Relaxed crystal structures

Mg6Ni8Zn8Ge7 (Fm-3m), relaxed in r2SCAN:
{"group": "Fm-3m", "cell": {"a": 11.918}, "sites": [["Mg", "24e", 0.2748, 0, 0], ["Ni", "32f", 0.1206, 0.1206, 0.1206], ["Zn", "32f", 0.3324, 0.3324, 0.3324], ["Ge", "4a", 0, 0, 0], ["Ge", "24d", 0, 0.25, 0.25]]}

Ca7Ni8Zn6Ge8 (Fm-3m), relaxed in r2SCAN:
{"group": "Fm-3m", "cell": {"a": 12.716}, "sites": [["Ca", "24e", 0.2847, 0, 0], ["Ge", "32f", 0.1425, 0.1425, 0.1425], ["Ni", "32f", 0.326, 0.326, 0.326], ["Ca", "4a", 0, 0, 0], ["Zn", "24d", 0, 0.25, 0.25]]}

Y6Ni8Zn15 (Fm-3m), relaxed in r2SCAN:
{"group": "Fm-3m", "cell": {"a": 12.233}, "sites": [["Y", "24e", 0.293, 0, 0], ["Zn", "32f", 0.1287, 0.1287, 0.1287], ["Ni", "32f", 0.3274, 0.3274, 0.3274], ["Zn", "4a", 0, 0, 0], ["Zn", "24d", 0, 0.25, 0.25]]}

Y7Ni8Zn14 (Fm-3m), relaxed in r2SCAN:
{"group": "Fm-3m", "cell": {"a": 12.444}, "sites": [["Y", "24e", 0.2905, 0, 0], ["Zn", "32f", 0.1369, 0.1369, 0.1369], ["Ni", "32f", 0.3287, 0.3287, 0.3287], ["Y", "4a", 0, 0, 0], ["Zn", "24d", 0, 0.25, 0.25]]}

Y6Ni9Zn14 (Fm-3m), relaxed in r2SCAN:
{"group": "Fm-3m", "cell": {"a": 12.153}, "sites": [["Y", "24e", 0.2949, 0, 0], ["Zn", "32f", 0.1227, 0.1227, 0.1227], ["Ni", "32f", 0.3262, 0.3262, 0.3262], ["Ni", "4a", 0, 0, 0], ["Zn", "24d", 0, 0.25, 0.25]]}

Lu6Ni9Zn14 (Fm-3m), relaxed in r2SCAN:
{"group": "Fm-3m", "cell": {"a": 11.988}, "sites": [["Lu", "24e", 0.2987, 0, 0], ["Zn", "32f", 0.1214, 0.1214, 0.1214], ["Ni", "32f", 0.3282, 0.3282, 0.3282], ["Ni", "4a", 0, 0, 0], ["Zn", "24d", 0, 0.25, 0.25]]}

Ca6Ni8Zn15 (Fm-3m), relaxed in r2SCAN:
{"group": "Fm-3m", "cell": {"a": 12.334}, "sites": [["Ca", "24e", 0.2934, 0, 0], ["Zn", "32f", 0.129, 0.129, 0.129], ["Ni", "32f", 0.3227, 0.3227, 0.3227], ["Zn", "4a", 0, 0, 0], ["Zn", "24d", 0, 0.25, 0.25]]}

Lu7Ni8Zn14 (Fm-3m), relaxed in r2SCAN:
{"group": "Fm-3m", "cell": {"a": 12.242}, "sites": [["Lu", "24e", 0.294, 0, 0], ["Zn", "32f", 0.1342, 0.1342, 0.1342], ["Ni", "32f", 0.3306, 0.3306, 0.3306], ["Lu", "4a", 0, 0, 0], ["Zn", "24d", 0, 0.25, 0.25]]}
